Relaxed structures: amorphous Co56Ni33P11

A learned potential made each cell by melting and quenching, and DFT then relaxed it at 0 K.

A cell of the glass, with its volume free (Co55Ni32P11), relaxed in r2SCAN:
98
Lattice="10.2348 0 0 0 10.2348 0 0 0 10.2348" pbc="T T T"
Co 7.059 3.012 0.275
Co 8.672 1.198 0.364
Ni 8.112 7.112 0.361
Co 6.091 8.194 0.731
Ni 4.393 9.73 0.841
Co 6.37 0.759 0.903
Co 4.624 2.575 1.031
Ni 2.634 1.107 1.225
Co 10.207 7.864 1.156
Co 2.19 8.851 1.169
Co 2.202 3.507 1.258
Ni 2.05 6.324 1.272
Ni 8.19 9.241 1.286
P 5.666 4.492 1.416
Ni 7.794 5.132 1.492
Ni 0.094 4.633 1.62
Co 0.397 2.187 1.811
Co 0.268 10.129 1.761
Ni 4.651 6.545 1.903
Ni 8.605 3.102 2.23
Co 6.404 2.458 2.687
Co 3.825 4.368 2.737
Co 6.183 9.454 2.749
Co 8.168 0.787 2.772
Co 9.649 6.463 2.834
Co 7.295 7.243 2.786
Ni 4.446 0.96 2.902
P 1.694 4.982 3.036
Co 3.762 8.711 2.973
P 2.128 0.093 3.13
Co 1.304 8.131 3.281
Co 9.131 8.879 3.412
Co 2.42 2.356 3.497
Ni 6.136 5.021 3.495
Ni 3.047 6.477 3.825
Ni 0.197 3.674 3.885
Co 0.125 1.129 3.969
Co 8.403 4.962 4.123
Co 5.269 7.231 4.107
Ni 8.258 2.442 4.435
Co 4.837 3.016 4.357
Ni 6.231 0.894 4.663
Co 0.743 6.15 4.92
P 8.964 7.233 4.911
Ni 7.068 8.637 4.912
P 4.899 9.413 4.895
Co 2.649 4.299 5.004
Co 8.56 0.186 5.267
Ni 2.203 0.441 5.33
Ni 2.893 8.413 5.297
Co 0.356 8.843 5.343
Co 4.798 5.306 5.509
Co 6.988 6.324 5.571
Ni 6.777 3.849 5.688
P 3.38 2.255 5.806
Co 1.168 2.604 5.767
Ni 9.318 3.811 6.041
P 0.198 0.716 6.26
Co 2.912 6.317 6.292
P 7.397 1.77 6.389
Ni 5.148 7.826 6.48
Ni 9.063 6.072 6.818
Ni 5.265 2.104 6.918
Co 1.16 4.808 6.876
Co 8.589 8.594 6.873
Ni 4.061 10.155 6.886
Co 6.559 9.894 7.013
Co 0.902 7.34 7.081
Co 3.363 4.014 7.464
P 6.51 5.097 7.47
Co 1.024 9.586 7.731
Ni 2.462 1.637 7.771
Co 0.079 2.387 7.838
Co 3.101 8.135 7.795
Co 8.847 0.623 7.889
Ni 7.807 3.196 7.963
Co 4.615 6.047 8.079
Co 6.906 7.316 8.135
P 9.726 4.476 8.226
Co 2.308 5.976 8.722
Co 9.376 7.574 8.735
Co 5.162 8.966 8.811
Co 6.766 1.262 8.854
Co 5.4 3.597 8.926
Ni 7.981 5.301 9.122
Co 4.573 1.079 9.194
Ni 1.448 3.842 9.189
Co 7.566 9.288 9.234
Co 2.696 9.925 9.356
Ni 1.388 7.886 9.476
P 3.184 2.684 9.582
Co 9.93 9.608 9.711
Co 0.849 1.367 9.816
Ni 0.143 5.827 9.902
Ni 9.394 3.376 10.101
Ni 5.932 5.998 10.096
Co 3.804 7.464 10.064
Co 3.744 4.888 10.206

A cell of the glass, with its volume free (Co57Ni34P11), relaxed in r2SCAN:
102
Lattice="10.3585 0 0 0 10.3585 0 0 0 10.3585" pbc="T T T"
Co 7.114 6.37 0.024
Co 9.938 2.083 0.083
P 8.858 8.021 0.098
Co 8.835 10.35 0.087
Co 8.252 4.217 0.459
Ni 4.404 1.812 0.626
Ni 3.087 7.854 0.658
P 2.699 0.407 0.84
Co 1.892 2.64 0.812
Ni 1.907 5.237 0.875
Ni 6.905 9.069 0.926
Co 9.805 6.147 1.18
P 6.358 2.964 1.49
Co 4.14 4.082 1.459
Ni 10.317 3.76 1.745
Co 10.086 8.736 1.685
Ni 4.456 9.629 1.671
Ni 6.311 0.836 1.904
Co 5.349 7.239 1.861
Ni 6.399 5.095 1.99
P 1.332 7.184 2.022
Co 0.27 0.914 2.073
Ni 7.897 7.4 2.134
Co 8.37 2.327 2.257
Ni 1.983 9.323 2.351
Co 3.323 6.219 2.497
Ni 8.378 10.143 2.606
Ni 2.873 1.38 2.778
Co 8.606 4.967 2.833
P 1.281 2.906 3.177
Ni 6.227 8.923 3.292
Co 5.193 2.697 3.376
Co 0.963 5.259 3.437
P 4.748 0.445 3.528
Co 3.148 3.945 3.452
Ni 9.76 7.112 3.499
Co 4.095 7.967 3.902
Ni 5.131 5.568 3.957
Co 0.018 9.493 4.002
Co 7.239 6.484 4.107
P 9.019 1.089 4.197
Co 9.623 3.239 4.23
Co 7.158 3.721 4.246
Co 1.603 7.75 4.279
Co 6.782 0.76 4.443
Co 8.135 8.672 4.52
Co 0.881 1.262 4.55
Ni 2.748 9.936 4.614
Co 2.939 5.962 4.88
Ni 3.504 1.814 5.056
Ni 9.118 5.489 5.158
Ni 1.623 3.663 5.435
Co 5.092 9.731 5.438
Co 4.152 4.089 5.536
Co 5.863 7.566 5.636
P 0.86 5.975 5.664
Co 5.673 2.504 5.87
Ni 9.863 7.805 5.853
Co 8.01 1.901 6.058
Ni 6.446 5.121 6.14
Co 9.577 0.055 6.205
Co 3.35 8.156 6.245
Co 1.245 9.282 6.249
Co 10.205 2.476 6.492
P 8.329 3.996 6.479
P 4.382 6.173 6.641
Co 7.515 9.258 6.6
Co 1.693 1.151 6.702
Co 7.941 6.968 6.96
Ni 6.097 0.644 7.145
Co 3.703 0.226 7.177
Co 3.297 2.736 7.23
Co 2.517 5.088 7.243
Co 10.164 4.919 7.347
Ni 1.071 7.155 7.576
Ni 5.242 8.823 7.716
Co 6.799 2.823 7.929
Ni 4.918 4.382 7.895
Ni 8.188 0.596 8.223
Ni 9.769 8.931 8.191
Co 1.214 3.178 8.255
Co 5.881 6.587 8.279
Co 0.151 0.871 8.426
Co 1.965 9.306 8.396
Co 9.059 2.933 8.511
Co 7.615 4.962 8.455
Co 3.391 7.276 8.579
Co 4.818 1.939 8.701
Co 7.415 8.453 8.867
Ni 9.291 6.545 8.972
Co 2.441 1.356 9.143
P 1.731 5.691 9.137
Ni 6.166 0.09 9.53
Co 3.299 3.752 9.563
Ni 3.901 9.838 9.583
Ni 0.033 4.492 9.82
Ni 5.897 3.974 9.987
Ni 0.892 7.589 10.048
Co 5.289 8.035 9.993
Ni 7.441 1.98 10.178
Co 4.434 5.883 10.353
Co 0.842 10.037 10.353

A cell of the glass, with its volume free (Co55Ni32P11), relaxed in r2SCAN:
98
Lattice="10.2294 0 0 0 10.2294 0 0 0 10.2294" pbc="T T T"
Co 8.114 1.947 0.017
Ni 3.176 2.314 0.038
Co 0.386 2.625 0.086
Co 6.449 3.807 0.096
Co 1.708 0.245 0.173
P 7.727 5.502 0.341
Ni 7.429 7.659 0.341
P 9.027 9.208 0.319
Co 1.948 6.365 0.377
Co 6.866 10.074 0.546
P 4.32 4.162 0.559
Co 4.25 0.127 0.822
Ni 9.855 5.756 0.929
Co 5.615 6.127 1.038
Co 9.883 0.74 1.236
Ni 1.721 4.052 1.425
Ni 5.995 1.936 1.628
Co 8.454 3.657 1.566
Co 0.519 8.335 1.562
Co 3.68 7.535 1.747
Ni 2.035 1.53 2.189
Ni 5.94 8.313 2.249
Co 2.435 9.457 2.187
Co 3.633 5.322 2.304
Co 3.855 2.977 2.474
Ni 6.051 4.206 2.484
Ni 7.732 6.185 2.487
Co 8.335 8.842 2.509
Co 1.546 6.281 2.642
Co 8.183 1.4 2.699
P 6.327 0.102 2.844
Ni 0.079 2.598 2.806
Ni 4.218 0.746 3.064
P 9.653 7.102 3.072
Co 9.983 4.877 3.172
Ni 0.101 10.136 3.362
Ni 5.426 6.389 3.615
Ni 2.019 4.208 3.874
Co 1.508 8.207 3.932
Ni 3.986 8.604 3.879
Co 8.287 3.389 3.994
Co 5.948 2.299 4.103
Co 2.32 0.241 4.348
Co 4.317 4.324 4.447
P 1.506 2.24 4.501
P 6.568 4.562 4.535
Ni 3.182 6.377 4.492
Co 7.851 10.164 4.522
Co 6.97 7.934 4.558
Co 8.544 5.85 4.833
Ni 9.532 1.561 4.91
Ni 9.397 8.311 4.861
Ni 5.441 0.036 4.955
Co 0.78 6.163 5.091
Co 3.737 2.093 5.199
Co 0.008 3.805 5.432
P 0.905 9.456 5.761
Co 4.919 7.941 5.91
Co 7.323 1.752 5.961
Co 6.186 6.034 6.028
Ni 2.433 7.853 6.123
Co 2.288 4.714 6.326
Ni 5.493 3.606 6.354
Ni 3.51 10.052 6.356
Co 1.187 1.297 6.478
Co 8.011 4.261 6.553
Ni 6.79 9.362 6.639
Co 8.04 7.215 6.698
Co 9.138 10.086 6.654
Co 9.986 5.459 7.05
Ni 5.279 1.285 7.104
Co 4.133 5.843 7.105
Co 0.057 7.778 7.113
Co 9.161 2.24 7.283
Co 3.249 2.648 7.471
Ni 0.838 3.445 7.859
Co 1.655 9.445 7.937
Co 3.848 8.237 8
Ni 6.965 2.922 8.148
Co 1.973 6.659 8.125
Co 6.137 7.526 8.153
Ni 7.516 0.699 8.324
Co 6.719 5.328 8.295
Co 8.352 8.744 8.473
P 1.656 1.579 8.63
Co 4.804 3.922 8.579
P 5.658 9.804 8.592
Co 3.584 0.394 8.738
Ni 8.845 6.495 8.925
Co 9.881 0.525 8.962
Ni 8.876 4.045 9.139
Co 2.602 4.452 9.168
P 0.526 5.25 9.19
Ni 4.154 6.272 9.446
Ni 0.371 8.116 9.453
Ni 5.498 1.66 9.552
Co 2.713 8.442 10.024
Co 5.141 8.346 10.199

A cell of the glass, with its volume free (Co57Ni34P11), relaxed in r2SCAN:
102
Lattice="10.3747 0 0 0 10.3747 0 0 0 10.3747" pbc="T T T"
Ni 6.339 0.416 0.092
Co 1.263 1.736 0.266
Co 7.127 6.106 0.412
Co 3.716 1.26 0.644
Ni 7.856 3.783 0.662
Ni 5.644 8.311 0.728
Co 10.135 10.118 0.726
Ni 9.153 7.607 0.961
Ni 8.222 1.415 1.214
Ni 10.266 3.707 1.33
P 1.957 4.55 1.283
Co 4.828 6.147 1.342
Ni 3.964 3.71 1.394
Co 7.793 9.39 1.38
Co 5.969 2.332 1.601
Co 3.369 8.988 1.605
Co 2.594 6.707 1.668
Co 0.33 6.028 1.855
Co 1.686 0.232 2.132
Co 0.938 8.37 2.197
Ni 5.429 10.291 2.165
Co 10.202 1.679 2.406
Co 6.123 4.524 2.374
Ni 8.549 5.349 2.362
Ni 2.074 2.716 2.549
Co 6.951 7.087 2.482
P 3.684 1.08 2.766
Co 8.281 3.104 2.969
P 5.069 8.22 2.974
Co 9.561 9.915 2.989
P 7.256 0.974 3.184
Ni 3.136 4.982 3.299
Ni 9.258 7.536 3.363
Co 4.46 2.94 3.591
Co 7.067 9.218 3.638
Co 0.151 3.711 3.836
Ni 3.127 7.656 3.804
Ni 5.115 6.251 4.003
Co 1.092 6.386 4.055
Ni 1.218 1.223 4.319
Ni 3.032 9.99 4.257
Ni 5.206 0.645 4.46
Ni 7.065 4.968 4.476
P 9.236 5.528 4.476
Co 6.656 2.569 4.62
Ni 0.904 8.939 4.63
Ni 8.923 1.338 4.661
Co 7.328 7.271 4.908
Co 2.298 3.533 5.075
Co 8.809 9.219 5.134
P 3.449 1.634 5.292
Co 5.302 8.617 5.35
Ni 3.209 5.866 5.513
Ni 8.68 3.576 5.623
Ni 4.793 4.103 5.577
Ni 9.846 7.263 5.799
Co 6.999 0.136 5.914
P 10.318 0.203 6.048
Co 0.499 4.872 5.993
Ni 0.274 2.429 6.132
Co 3.056 8.438 6.145
P 1.539 6.841 6.421
Co 5.575 6.31 6.46
Co 2.039 0.477 6.6
P 6.716 4.222 6.598
Co 8.254 5.781 6.661
Co 4.524 0.214 6.895
Ni 6.111 2.21 6.995
Co 7.231 8.15 6.986
Ni 3.492 2.592 7.202
Co 0.845 8.775 7.288
Co 8.577 1.712 7.444
Ni 8.875 9.702 7.454
Co 2.283 4.677 7.605
Co 3.502 6.637 7.841
Co 5.115 8.413 7.804
Co 9.606 4.003 7.909
Co 6.53 0.047 8.134
Co 4.78 4.463 8.058
Co 0.15 6.285 8.098
Co 1.181 2.59 8.184
P 2.883 9.158 8.193
P 8.381 6.808 8.614
Co 0.322 0.438 8.663
Ni 7.342 4.742 8.681
Co 2.725 0.938 8.814
Co 4.961 1.866 9.054
Co 5.484 6.533 9.21
Ni 9.862 8.485 9.246
Co 7.219 2.333 9.304
Ni 7.286 8.464 9.45
Ni 8.488 0.26 9.542
Co 3.095 3.154 9.544
Ni 0.995 4.47 9.639
Ni 4.444 9.838 9.628
Co 9.599 2.472 9.698
Co 3.292 5.408 9.934
Co 3.526 7.7 10.008
Co 5.588 4.152 10.229
Co 9.334 5.473 10.186
Co 1.12 6.985 10.214
Co 1.777 9.466 10.16
